Relaxed structures from a DFT study of the reaction AlCH3(g) + H* → AlH(CH3)* (insertion in a surface bond) at a surface Si atom at a step's edge on H-covered 4H-SiC(000-1) with bilayer steps

They can include metastable forms and reference structures, such as a clean host or a free molecule. Learned potentials proposed many of the starting structures, and made any amorphous part.

A slab (AlC81H75Si80), relaxed in r2SCAN+rVV10 with the first 96 atoms held:
237
Lattice="12.2996 0 0 0 21.3035 0 0 0 22.5" pbc="T T F"
H 0 0 6
H 3.075 0 6
H 6.15 0 6
H 9.225 0 6
H 1.537 2.663 6
H 4.612 2.663 6
H 7.687 2.663 6
H 10.762 2.663 6
H 0 5.326 6
H 3.075 5.326 6
H 6.15 5.326 6
H 9.225 5.326 6
H 1.537 7.989 6
H 4.612 7.989 6
H 7.687 7.989 6
H 10.762 7.989 6
H 0 10.652 6
H 3.075 10.652 6
H 6.15 10.652 6
H 9.225 10.652 6
H 1.537 13.315 6
H 4.612 13.315 6
H 7.687 13.315 6
H 10.762 13.315 6
H 0 15.978 6
H 3.075 15.978 6
H 6.15 15.978 6
H 9.225 15.978 6
H 1.537 18.641 6
H 4.612 18.641 6
H 7.687 18.641 6
H 10.762 18.641 6
Si 0 0 7.49
Si 3.075 0 7.49
Si 6.15 0 7.49
Si 9.225 0 7.49
Si 1.537 2.663 7.49
Si 4.612 2.663 7.49
Si 7.687 2.663 7.49
Si 10.762 2.663 7.49
Si 0 5.326 7.49
Si 3.075 5.326 7.49
Si 6.15 5.326 7.49
Si 9.225 5.326 7.49
Si 1.537 7.989 7.49
Si 4.612 7.989 7.49
Si 7.687 7.989 7.49
Si 10.762 7.989 7.49
Si 0 10.652 7.49
Si 3.075 10.652 7.49
Si 6.15 10.652 7.49
Si 9.225 10.652 7.49
Si 1.537 13.315 7.49
Si 4.612 13.315 7.49
Si 7.687 13.315 7.49
Si 10.762 13.315 7.49
Si 0 15.978 7.49
Si 3.075 15.978 7.49
Si 6.15 15.978 7.49
Si 9.225 15.978 7.49
Si 1.537 18.641 7.49
Si 4.612 18.641 7.49
Si 7.687 18.641 7.49
Si 10.762 18.641 7.49
C 0 1.775 8.117
C 3.075 1.775 8.117
C 6.15 1.775 8.117
C 9.225 1.775 8.117
C 1.537 4.438 8.117
C 4.612 4.438 8.117
C 7.687 4.438 8.117
C 10.762 4.438 8.117
C 0 7.101 8.117
C 3.075 7.101 8.117
C 6.15 7.101 8.117
C 9.225 7.101 8.117
C 1.537 9.764 8.117
C 4.612 9.764 8.117
C 7.687 9.764 8.117
C 10.762 9.764 8.117
C 0 12.427 8.117
C 3.075 12.427 8.117
C 6.15 12.427 8.117
C 9.225 12.427 8.117
C 1.537 15.09 8.117
C 4.612 15.09 8.117
C 7.687 15.09 8.117
C 10.762 15.09 8.117
C 0 17.753 8.117
C 3.075 17.753 8.117
C 6.15 17.753 8.117
C 9.225 17.753 8.117
C 1.537 20.416 8.117
C 4.612 20.416 8.117
C 7.687 20.416 8.117
C 10.762 20.416 8.117
Si 0 1.779 10.003
Si 3.075 1.779 10.003
Si 6.15 1.781 10.004
Si 9.224 1.781 10.004
Si 1.537 4.44 9.999
Si 4.615 4.439 10
Si 7.687 4.439 9.997
Si 10.76 4.439 10
Si -0.001 7.101 10.001
Si 3.076 7.101 10.001
Si 6.151 7.099 9.998
Si 9.224 7.099 9.998
Si 1.537 9.76 10
Si 4.61 9.761 9.999
Si 7.687 9.763 9.997
Si 10.764 9.76 9.999
Si 0 12.422 9.999
Si 3.075 12.422 9.999
Si 6.149 12.424 9.997
Si 9.226 12.424 9.997
Si 1.537 15.089 10.008
Si 4.612 15.09 10.008
Si 7.687 15.09 10.008
Si 10.763 15.09 10.008
Si 0 17.747 10.014
Si 3.075 17.747 10.014
Si 6.15 17.747 10.014
Si 9.225 17.747 10.014
Si 1.538 20.423 9.986
Si 4.613 20.423 9.986
Si 7.687 20.424 9.987
Si 10.762 20.423 9.986
C 1.538 0.889 10.591
C 4.613 0.889 10.591
C 7.687 0.889 10.591
C 10.762 0.889 10.591
C 0 3.555 10.591
C 3.075 3.555 10.591
C 6.151 3.556 10.592
C 9.223 3.556 10.591
C 1.537 6.216 10.583
C 4.614 6.216 10.585
C 7.687 6.217 10.572
C 10.761 6.216 10.585
C 0 8.873 10.633
C 3.075 8.873 10.633
C 6.151 8.874 10.632
C 9.223 8.874 10.632
C 1.538 11.531 10.631
C 4.613 11.532 10.631
C 7.687 11.536 10.626
C 10.762 11.531 10.631
C 0 14.193 10.629
C 3.075 14.193 10.629
C 6.15 14.195 10.629
C 9.225 14.195 10.628
C 0 19.537 10.568
C 3.075 19.537 10.567
C 6.15 19.537 10.568
C 9.225 19.537 10.568
C 1.537 16.865 10.664
C 4.612 16.866 10.664
C 7.687 16.866 10.664
C 10.762 16.866 10.664
H 1.538 0.884 11.692
H 4.613 0.884 11.692
H 7.687 0.887 11.693
H 10.762 0.885 11.692
H 3.077 3.558 11.693
H 6.161 3.57 11.693
H 9.213 3.568 11.693
H 12.298 3.558 11.693
H 1.538 6.197 11.683
H 4.618 6.193 11.685
H 7.687 6.162 11.675
H 10.757 6.194 11.685
H 0 19.585 11.662
H 3.075 19.585 11.661
H 6.15 19.585 11.662
H 9.225 19.585 11.661
Si 0.001 8.861 12.513
Si 3.074 8.861 12.513
Si 6.16 8.892 12.504
Si 9.214 8.889 12.506
Si 1.537 11.512 12.521
Si 4.614 11.515 12.521
Si 7.687 11.533 12.513
Si 10.761 11.514 12.521
Si -0.001 14.171 12.517
Si 3.075 14.171 12.518
Si 6.148 14.177 12.517
Si 9.226 14.176 12.517
Si 1.537 16.84 12.565
Si 4.612 16.843 12.565
Si 7.687 16.844 12.565
Si 10.763 16.843 12.565
H 0 7.46 13.037
H 3.075 7.459 13.038
H 6.229 7.463 13.044
H 9.143 7.464 13.048
C 1.537 9.731 13.123
C 4.615 9.725 13.127
C 10.759 9.725 13.127
C 7.687 9.76 13.116
C -0.001 12.392 13.118
C 3.075 12.392 13.119
C 6.148 12.401 13.116
C 9.226 12.401 13.116
C 1.537 15.045 13.116
C 4.611 15.05 13.116
C 7.687 15.05 13.115
C 10.764 15.05 13.115
C 0.001 17.598 13.314
C 3.074 17.598 13.314
C 6.149 17.6 13.313
C 9.225 17.6 13.313
H 0.003 18.689 13.301
H 3.071 18.689 13.3
H 6.149 18.69 13.3
H 9.225 18.69 13.301
H 1.538 9.734 14.222
H 4.618 9.733 14.226
H 10.757 9.733 14.226
H 7.686 9.766 14.213
H 0 12.401 14.219
H 3.075 12.401 14.219
H 6.154 12.406 14.217
H 9.221 12.406 14.217
H 1.537 15.035 14.217
H 4.612 15.039 14.217
H 7.688 15.039 14.216
H 10.763 15.038 14.216
Al 7.639 6.203 14.362
H 0 17.299 14.371
H 3.074 17.3 14.371
H 6.149 17.301 14.37
H 9.225 17.3 14.37
C 7.639 7.582 15.819
H 6.767 8.246 15.817
H 8.535 8.213 15.837
H 7.619 7.043 16.776

A slab (AlC81H75Si80), relaxed in r2SCAN+rVV10 with the first 96 atoms held:
237
Lattice="12.2996 0 0 0 21.3035 0 0 0 22.5" pbc="T T F"
H 0 0 6
H 3.075 0 6
H 6.15 0 6
H 9.225 0 6
H 1.537 2.663 6
H 4.612 2.663 6
H 7.687 2.663 6
H 10.762 2.663 6
H 0 5.326 6
H 3.075 5.326 6
H 6.15 5.326 6
H 9.225 5.326 6
H 1.537 7.989 6
H 4.612 7.989 6
H 7.687 7.989 6
H 10.762 7.989 6
H 0 10.652 6
H 3.075 10.652 6
H 6.15 10.652 6
H 9.225 10.652 6
H 1.537 13.315 6
H 4.612 13.315 6
H 7.687 13.315 6
H 10.762 13.315 6
H 0 15.978 6
H 3.075 15.978 6
H 6.15 15.978 6
H 9.225 15.978 6
H 1.537 18.641 6
H 4.612 18.641 6
H 7.687 18.641 6
H 10.762 18.641 6
Si 0 0 7.49
Si 3.075 0 7.49
Si 6.15 0 7.49
Si 9.225 0 7.49
Si 1.537 2.663 7.49
Si 4.612 2.663 7.49
Si 7.687 2.663 7.49
Si 10.762 2.663 7.49
Si 0 5.326 7.49
Si 3.075 5.326 7.49
Si 6.15 5.326 7.49
Si 9.225 5.326 7.49
Si 1.537 7.989 7.49
Si 4.612 7.989 7.49
Si 7.687 7.989 7.49
Si 10.762 7.989 7.49
Si 0 10.652 7.49
Si 3.075 10.652 7.49
Si 6.15 10.652 7.49
Si 9.225 10.652 7.49
Si 1.537 13.315 7.49
Si 4.612 13.315 7.49
Si 7.687 13.315 7.49
Si 10.762 13.315 7.49
Si 0 15.978 7.49
Si 3.075 15.978 7.49
Si 6.15 15.978 7.49
Si 9.225 15.978 7.49
Si 1.537 18.641 7.49
Si 4.612 18.641 7.49
Si 7.687 18.641 7.49
Si 10.762 18.641 7.49
C 0 1.775 8.117
C 3.075 1.775 8.117
C 6.15 1.775 8.117
C 9.225 1.775 8.117
C 1.537 4.438 8.117
C 4.612 4.438 8.117
C 7.687 4.438 8.117
C 10.762 4.438 8.117
C 0 7.101 8.117
C 3.075 7.101 8.117
C 6.15 7.101 8.117
C 9.225 7.101 8.117
C 1.537 9.764 8.117
C 4.612 9.764 8.117
C 7.687 9.764 8.117
C 10.762 9.764 8.117
C 0 12.427 8.117
C 3.075 12.427 8.117
C 6.15 12.427 8.117
C 9.225 12.427 8.117
C 1.537 15.09 8.117
C 4.612 15.09 8.117
C 7.687 15.09 8.117
C 10.762 15.09 8.117
C 0 17.753 8.117
C 3.075 17.753 8.117
C 6.15 17.753 8.117
C 9.225 17.753 8.117
C 1.537 20.416 8.117
C 4.612 20.416 8.117
C 7.687 20.416 8.117
C 10.762 20.416 8.117
Si 0 1.779 10.002
Si 3.075 1.779 10.002
Si 6.15 1.779 10.001
Si 9.224 1.779 10.003
Si 1.538 4.44 9.999
Si 4.614 4.439 9.999
Si 7.686 4.439 9.999
Si 10.762 4.44 9.999
Si 0 7.103 10
Si 3.075 7.102 9.999
Si 6.15 7.102 9.998
Si 9.225 7.102 9.999
Si 1.537 9.761 10
Si 4.609 9.763 9.998
Si 7.691 9.763 9.998
Si 10.763 9.761 10
Si 0 12.422 9.999
Si 3.074 12.423 9.999
Si 6.15 12.424 9.998
Si 9.226 12.423 9.998
Si 1.537 15.089 10.008
Si 4.612 15.089 10.008
Si 7.687 15.089 10.008
Si 10.763 15.089 10.008
Si 0 17.747 10.014
Si 3.075 17.747 10.014
Si 6.15 17.747 10.014
Si 9.225 17.747 10.014
Si 1.537 20.422 9.986
Si 4.612 20.423 9.986
Si 7.687 20.423 9.986
Si 10.762 20.422 9.986
C 1.537 0.889 10.59
C 4.612 0.889 10.59
C 7.687 0.889 10.59
C 10.762 0.889 10.59
C 0 3.555 10.591
C 3.075 3.555 10.592
C 6.15 3.552 10.589
C 9.224 3.555 10.592
C 1.538 6.216 10.583
C 4.613 6.216 10.583
C 7.687 6.217 10.582
C 10.762 6.216 10.583
C 0 8.873 10.632
C 3.075 8.873 10.633
C 6.15 8.877 10.628
C 9.225 8.873 10.633
C 1.537 11.532 10.631
C 4.612 11.534 10.629
C 7.688 11.535 10.628
C 10.762 11.532 10.631
C 0 14.193 10.629
C 3.074 14.194 10.629
C 6.149 14.195 10.628
C 9.225 14.194 10.628
C 0 19.537 10.567
C 3.075 19.537 10.567
C 6.15 19.537 10.567
C 9.225 19.536 10.567
C 1.537 16.866 10.664
C 4.612 16.866 10.664
C 7.687 16.866 10.663
C 10.762 16.866 10.664
H 1.538 0.883 11.692
H 4.614 0.885 11.691
H 7.686 0.885 11.692
H 10.762 0.883 11.692
H 0 3.558 11.693
H 3.076 3.557 11.693
H 6.153 3.554 11.689
H 9.222 3.557 11.694
H 1.537 6.199 11.683
H 4.611 6.199 11.682
H 7.687 6.2 11.681
H 10.762 6.2 11.683
H 0 19.584 11.661
H 3.075 19.584 11.661
H 6.15 19.584 11.661
H 9.225 19.584 11.661
Si 0 8.865 12.514
Si 3.076 8.868 12.513
Si 6.151 8.908 12.499
Si 9.223 8.869 12.513
Si 1.537 11.514 12.522
Si 4.612 11.52 12.519
Si 7.688 11.522 12.518
Si 10.762 11.514 12.522
Si 0 14.171 12.518
Si 3.074 14.173 12.517
Si 6.15 14.174 12.516
Si 9.225 14.173 12.517
Si 1.537 16.842 12.565
Si 4.612 16.843 12.565
Si 7.687 16.842 12.565
Si 10.762 16.842 12.565
H 0 7.462 13.037
H 3.09 7.465 13.042
H 6.156 7.473 13.021
H 9.2 7.465 13.044
C 1.538 9.732 13.122
C 4.612 9.737 13.122
C 7.688 9.742 13.12
C 10.761 9.731 13.123
C 0 12.394 13.118
C 3.074 12.396 13.117
C 6.15 12.398 13.116
C 9.226 12.397 13.117
C 1.537 15.048 13.115
C 4.612 15.049 13.114
C 7.687 15.049 13.114
C 10.763 15.048 13.115
C 0 17.599 13.314
C 3.075 17.6 13.314
C 6.15 17.599 13.313
C 9.225 17.599 13.314
H 0 18.69 13.303
H 3.074 18.69 13.304
H 6.15 18.69 13.303
H 9.225 18.69 13.303
H 5.432 4.829 13.565
H 7.195 4.844 13.558
C 6.315 4.999 14.195
H 1.539 9.734 14.221
H 4.627 9.737 14.221
H 7.674 9.742 14.219
H 10.759 9.733 14.222
H 0 12.403 14.219
H 3.076 12.403 14.218
H 6.151 12.403 14.216
H 9.223 12.404 14.218
H 1.537 15.037 14.216
H 4.612 15.037 14.215
H 7.687 15.037 14.215
H 10.762 15.037 14.216
H 0 17.298 14.37
H 3.075 17.298 14.37
H 6.15 17.297 14.369
H 9.225 17.297 14.37
H 6.326 4.212 14.958
Al 6.294 6.809 15.041

A slab (AlC81H75Si80), relaxed in r2SCAN+rVV10 with the first 96 atoms held:
237
Lattice="12.2996 0 0 0 21.3035 0 0 0 22.5" pbc="T T F"
H 0 0 6
H 3.075 0 6
H 6.15 0 6
H 9.225 0 6
H 1.537 2.663 6
H 4.612 2.663 6
H 7.687 2.663 6
H 10.762 2.663 6
H 0 5.326 6
H 3.075 5.326 6
H 6.15 5.326 6
H 9.225 5.326 6
H 1.537 7.989 6
H 4.612 7.989 6
H 7.687 7.989 6
H 10.762 7.989 6
H 0 10.652 6
H 3.075 10.652 6
H 6.15 10.652 6
H 9.225 10.652 6
H 1.537 13.315 6
H 4.612 13.315 6
H 7.687 13.315 6
H 10.762 13.315 6
H 0 15.978 6
H 3.075 15.978 6
H 6.15 15.978 6
H 9.225 15.978 6
H 1.537 18.641 6
H 4.612 18.641 6
H 7.687 18.641 6
H 10.762 18.641 6
Si 0 0 7.49
Si 3.075 0 7.49
Si 6.15 0 7.49
Si 9.225 0 7.49
Si 1.537 2.663 7.49
Si 4.612 2.663 7.49
Si 7.687 2.663 7.49
Si 10.762 2.663 7.49
Si 0 5.326 7.49
Si 3.075 5.326 7.49
Si 6.15 5.326 7.49
Si 9.225 5.326 7.49
Si 1.537 7.989 7.49
Si 4.612 7.989 7.49
Si 7.687 7.989 7.49
Si 10.762 7.989 7.49
Si 0 10.652 7.49
Si 3.075 10.652 7.49
Si 6.15 10.652 7.49
Si 9.225 10.652 7.49
Si 1.537 13.315 7.49
Si 4.612 13.315 7.49
Si 7.687 13.315 7.49
Si 10.762 13.315 7.49
Si 0 15.978 7.49
Si 3.075 15.978 7.49
Si 6.15 15.978 7.49
Si 9.225 15.978 7.49
Si 1.537 18.641 7.49
Si 4.612 18.641 7.49
Si 7.687 18.641 7.49
Si 10.762 18.641 7.49
C 0 1.775 8.117
C 3.075 1.775 8.117
C 6.15 1.775 8.117
C 9.225 1.775 8.117
C 1.537 4.438 8.117
C 4.612 4.438 8.117
C 7.687 4.438 8.117
C 10.762 4.438 8.117
C 0 7.101 8.117
C 3.075 7.101 8.117
C 6.15 7.101 8.117
C 9.225 7.101 8.117
C 1.537 9.764 8.117
C 4.612 9.764 8.117
C 7.687 9.764 8.117
C 10.762 9.764 8.117
C 0 12.427 8.117
C 3.075 12.427 8.117
C 6.15 12.427 8.117
C 9.225 12.427 8.117
C 1.537 15.09 8.117
C 4.612 15.09 8.117
C 7.687 15.09 8.117
C 10.762 15.09 8.117
C 0 17.753 8.117
C 3.075 17.753 8.117
C 6.15 17.753 8.117
C 9.225 17.753 8.117
C 1.537 20.416 8.117
C 4.612 20.416 8.117
C 7.687 20.416 8.117
C 10.762 20.416 8.117
Si 0 1.779 10.003
Si 3.076 1.78 10.003
Si 6.15 1.781 10.004
Si 9.224 1.78 10.003
Si 1.539 4.44 10
Si 4.614 4.439 9.998
Si 7.685 4.439 10
Si 10.761 4.44 9.999
Si 0 7.102 10
Si 3.075 7.101 9.999
Si 6.149 7.099 9.998
Si 9.224 7.101 10
Si 1.536 9.76 10
Si 4.609 9.763 9.997
Si 7.691 9.762 9.997
Si 10.763 9.76 10
Si 0 12.422 9.999
Si 3.074 12.423 9.998
Si 6.15 12.423 9.998
Si 9.226 12.423 9.999
Si 1.537 15.089 10.008
Si 4.612 15.089 10.008
Si 7.688 15.089 10.008
Si 10.762 15.089 10.008
Si 0 17.747 10.014
Si 3.075 17.747 10.014
Si 6.15 17.747 10.014
Si 9.225 17.747 10.014
Si 1.538 20.423 9.986
Si 4.612 20.424 9.986
Si 7.687 20.423 9.986
Si 10.762 20.423 9.986
C 1.538 0.889 10.591
C 4.612 0.889 10.591
C 7.687 0.889 10.591
C 10.762 0.889 10.59
C 0 3.555 10.591
C 3.076 3.556 10.592
C 6.149 3.555 10.591
C 9.224 3.555 10.591
C 1.538 6.216 10.584
C 4.612 6.217 10.578
C 7.686 6.216 10.584
C 10.762 6.216 10.583
C 0 8.873 10.633
C 3.075 8.874 10.632
C 6.149 8.877 10.627
C 9.225 8.873 10.633
C 1.538 11.532 10.631
C 4.612 11.535 10.628
C 7.687 11.533 10.63
C 10.762 11.532 10.631
C 0 14.193 10.629
C 3.075 14.194 10.629
C 6.15 14.194 10.628
C 9.225 14.194 10.629
C 0 19.537 10.567
C 3.075 19.537 10.567
C 6.15 19.537 10.567
C 9.225 19.537 10.567
C 1.537 16.866 10.664
C 4.612 16.866 10.664
C 7.687 16.866 10.664
C 10.762 16.865 10.664
H 1.538 0.884 11.692
H 4.613 0.887 11.692
H 7.686 0.886 11.692
H 10.762 0.884 11.692
H 0 3.558 11.693
H 3.085 3.563 11.694
H 6.144 3.572 11.693
H 9.22 3.559 11.693
H 1.539 6.198 11.683
H 4.616 6.174 11.679
H 7.682 6.187 11.684
H 10.762 6.198 11.683
H 0 19.584 11.661
H 3.075 19.584 11.661
H 6.15 19.585 11.661
H 9.225 19.584 11.661
Si 0 8.864 12.513
Si 3.078 8.87 12.511
Si 6.146 8.904 12.495
Si 9.227 8.864 12.512
Si 1.538 11.514 12.521
Si 4.611 11.524 12.516
Si 7.688 11.518 12.52
Si 10.763 11.513 12.521
Si 0 14.171 12.517
Si 3.074 14.174 12.517
Si 6.15 14.174 12.517
Si 9.225 14.172 12.517
Si 1.537 16.842 12.565
Si 4.612 16.842 12.565
Si 7.688 16.842 12.565
Si 10.762 16.841 12.565
H 0 7.462 13.037
H 3.108 7.464 13.042
H 6.13 7.451 13.002
H 9.218 7.462 13.039
C 1.54 9.729 13.123
C 4.612 9.743 13.119
C 7.687 9.73 13.125
C 10.762 9.732 13.122
C 0 12.394 13.118
C 3.074 12.397 13.117
C 6.15 12.397 13.116
C 9.225 12.394 13.118
C 1.537 15.048 13.115
C 4.612 15.048 13.115
C 7.688 15.048 13.115
C 10.762 15.047 13.115
C 0 17.598 13.314
C 3.075 17.598 13.314
C 6.15 17.599 13.314
C 9.225 17.598 13.314
H -0.001 18.688 13.302
H 3.075 18.689 13.303
H 6.15 18.689 13.303
H 9.226 18.689 13.302
H 1.54 9.733 14.223
H 7.68 9.739 14.224
H 10.762 9.734 14.222
H 4.623 9.75 14.217
H 0 12.402 14.218
H 3.077 12.404 14.218
H 6.148 12.404 14.217
H 9.225 12.403 14.219
H 1.537 15.037 14.216
H 4.612 15.037 14.216
H 7.687 15.037 14.216
H 10.762 15.036 14.216
Al 5.575 6.05 14.427
H 0 17.297 14.37
H 3.075 17.297 14.37
H 6.15 17.297 14.37
H 9.225 17.297 14.37
H 4.407 7.978 15.737
C 5.384 7.483 15.809
H 6.147 8.269 15.768
H 5.434 7.038 16.81
